Relaxed crystal structures

NaNbN2 (R-3m), relaxed in r2SCAN:
{"group": "R-3m", "cell": {"a": 3.126, "c": 16.883}, "sites": [["Na", "3a", 0, 0, 0], ["Nb", "3b", 0, 0, 0.5], ["N", "6c", 0, 0, 0.2312]]}

Ca3Al2N4 (C2/c), relaxed in r2SCAN:
{"group": "C2/c", "cell": {"a": 10.553, "b": 8.23, "c": 5.495, "beta": 92.14}, "sites": [["Ca", "4e", 0, 0.1014, 0.25], ["Ca", "8f", 0.1157, 0.362, 0.546], ["Al", "8f", 0.2047, 0.1187, 0.912], ["N", "8f", 0.1221, 0.319, 0.0194], ["N", "8f", 0.1632, 0.0734, 0.5817]]}
